Relaxed structures: Fm-3m ScAs(100) on Fm-3m HgF2(100)

1 cell of ScAs(100) on 1 of HgF2(100), with [01-1] along [011]; the film is strained by +1.3% and +1.3% in the plane and −0.3% along its normal. The learned potential PET-MAD placed the film on the substrate, for up to three pairs of terminations. DFT then relaxed up to 6 Å on each side of the interface, with the rest of the substrate held and the rest of the film rigid, and the same atoms of each slab alone.

The interface (5 As, 16 F, 8 Hg and 5 Sc atoms), relaxed in r2SCAN+rVV10:
34
Lattice="3.9174 0 0 0 3.9174 0 0 0 48" pbc="T T F"
F 1.94 0.509 6.956
Hg 1.951 2.237 8.083
F 3.91 1.932 9.506
F 1.953 3.822 9.555
Hg 3.916 3.913 10.908
F 1.959 0 12.289
F 0 1.959 12.289
Hg 1.959 1.959 13.674
F 1.959 0 15.059
F 0 1.959 15.059
Hg 0 0 16.444
F 1.959 0 17.829
F 0 1.959 17.829
Hg 1.959 1.959 19.214
F 1.959 0 20.599
F 0 1.959 20.599
Hg 0 0 21.984
F 1.96 0.001 23.364
F 0.003 1.959 23.363
Hg 1.966 1.959 24.738
F 1.971 0.001 26.116
F 0.011 1.96 26.116
Hg 0.012 0.001 27.477
F 1.972 1.959 28.134
Sc 1.975 1.958 30.026
As 0.016 3.917 30.04
As 1.975 1.958 32.825
Sc 0.016 3.917 32.82
Sc 1.975 1.958 35.541
As 0.017 3.917 35.541
As 1.974 1.959 38.246
Sc 0.018 0.002 38.269
Sc 1.973 1.963 40.873
As 0.019 0.001 41.047

The slab of Fm-3m HgF2(100) alone (16 F and 8 Hg atoms), relaxed in r2SCAN+rVV10:
24
Lattice="3.9174 0 0 0 3.9174 0 0 0 35.84" pbc="T T F"
F 1.94 0.509 7.051
Hg 1.951 2.237 8.178
F 3.91 1.932 9.601
F 1.953 3.822 9.65
Hg 3.916 3.913 11.003
F 1.959 0 12.384
F 0 1.959 12.384
Hg 1.959 1.959 13.77
F 1.959 0 15.155
F 0 1.959 15.155
Hg 0 0 16.54
F 1.959 0 17.924
F 0 1.959 17.924
Hg 1.959 1.959 19.309
F 1.959 0 20.695
F 0 1.959 20.695
Hg 0 0 22.079
F 1.965 0.005 23.453
F 0.005 1.962 23.459
Hg 1.955 1.965 24.832
F 1.87 0.008 26.19
F 3.884 1.966 26.229
Hg 0.282 0.009 27.639
F 2.49 0.003 28.766

The strained slab of Fm-3m ScAs(100) alone (5 As and 5 Sc atoms), relaxed in r2SCAN+rVV10:
10
Lattice="3.9174 0 0 0 3.9174 0 0 0 25.6" pbc="T T F"
As 0.019 3.916 7.277
Sc 1.978 1.957 7.461
As 1.978 1.956 10.099
Sc 0.02 3.915 10.055
Sc 1.979 1.955 12.8
As 0.02 3.914 12.8
As 1.977 1.956 15.505
Sc 0.021 3.916 15.529
Sc 1.977 1.96 18.132
As 0.022 3.916 18.307
